Relaxed point defects in Pd2B (Pnnm)

Each is one defect in a periodic cell, named by the atoms that it adds and removes. Nearby atoms may have rearranged, and its site needn't be the most stable one. Unless it was free, the lattice is the bulk crystal's, which may come from another functional.

Cr in place of one Pd atom (B16CrPd31, net moment 3.8 μB), relaxed in r2SCAN:
48
Lattice="-4.7014 -5.1473 6.2908 4.7014 -5.1473 6.2908 4.7014 5.1473 6.2908" pbc="T T T"
Pd 1.162 -0.779 1.554
Pd -1.17 -1.753 3.107
B 2.339 -2.561 4.715
B -2.275 -2.536 4.679
Pd 1.146 -0.795 4.712
B 2.34 2.551 4.721
B 0.016 -5.144 6.293
Pd 1.203 -3.369 6.293
Pd -1.186 -1.781 6.293
Pd 3.513 -1.771 6.293
Pd 3.508 3.312 6.293
B 4.629 5.058 6.293
Pd 3.563 -4.313 7.848
Pd 1.162 -5.958 7.864
Pd -1.143 -4.326 7.855
B 2.339 -2.56 7.871
B -2.275 -2.536 7.908
Pd 1.146 -0.794 7.873
Pd 5.868 -0.821 7.869
Pd 3.553 0.786 7.866
B 2.34 2.551 7.864
Pd -1.196 -6.912 9.439
B 0.008 -5.151 9.434
B 4.711 -5.121 9.424
Pd 1.2 -3.38 9.444
Pd 5.91 -3.369 9.424
Pd 3.505 -1.764 9.438
B 4.71 -0.004 9.442
Pd 5.902 1.768 9.432
Pd -1.17 -1.752 9.479
Pd 1.166 -5.969 11.007
Pd -1.149 -4.361 11.011
Pd 3.543 -4.341 11.002
B 2.355 -2.561 11.012
Pd 1.162 -0.779 11.031
Pd 5.863 -0.811 11.012
Pd 3.558 0.821 11.021
Cr 1.137 -8.499 12.584
B 0.022 -5.152 12.584
B 4.689 -5.146 12.583
Pd 1.207 -3.379 12.584
Pd 5.881 -3.387 12.583
Pd 3.507 -1.758 12.583
Pd 3.543 -4.34 14.164
B 2.355 -2.561 14.155
B 4.711 -5.121 15.742
Pd 5.909 -3.369 15.743
Pd 3.563 -4.313 17.318
